Relaxed surfaces of OsY3Mg2 (P4/mmm)

Miller indices refer to the conventional cell with roughly a = 3.5 Å, c = 11.8 Å. A slab's termination, or an adsorbate's site, needn't be the most stable one. Unless it was free, the lattice is the bulk crystal's, which may come from another functional.

A (001) slab (2 Mg, 1 Os and 3 Y atoms), relaxed in r2SCAN with the first 2 atoms held:
6
Lattice="3.4655 0 0 0 3.4655 0 0 0 25.5164" pbc="T T F"
Mg 0 0 12.164
Y 1.733 1.733 14.611
Mg 0 0 7.696
Y 1.733 1.733 9.914
Os 0 0 16.289
Y 1.733 1.733 17.868
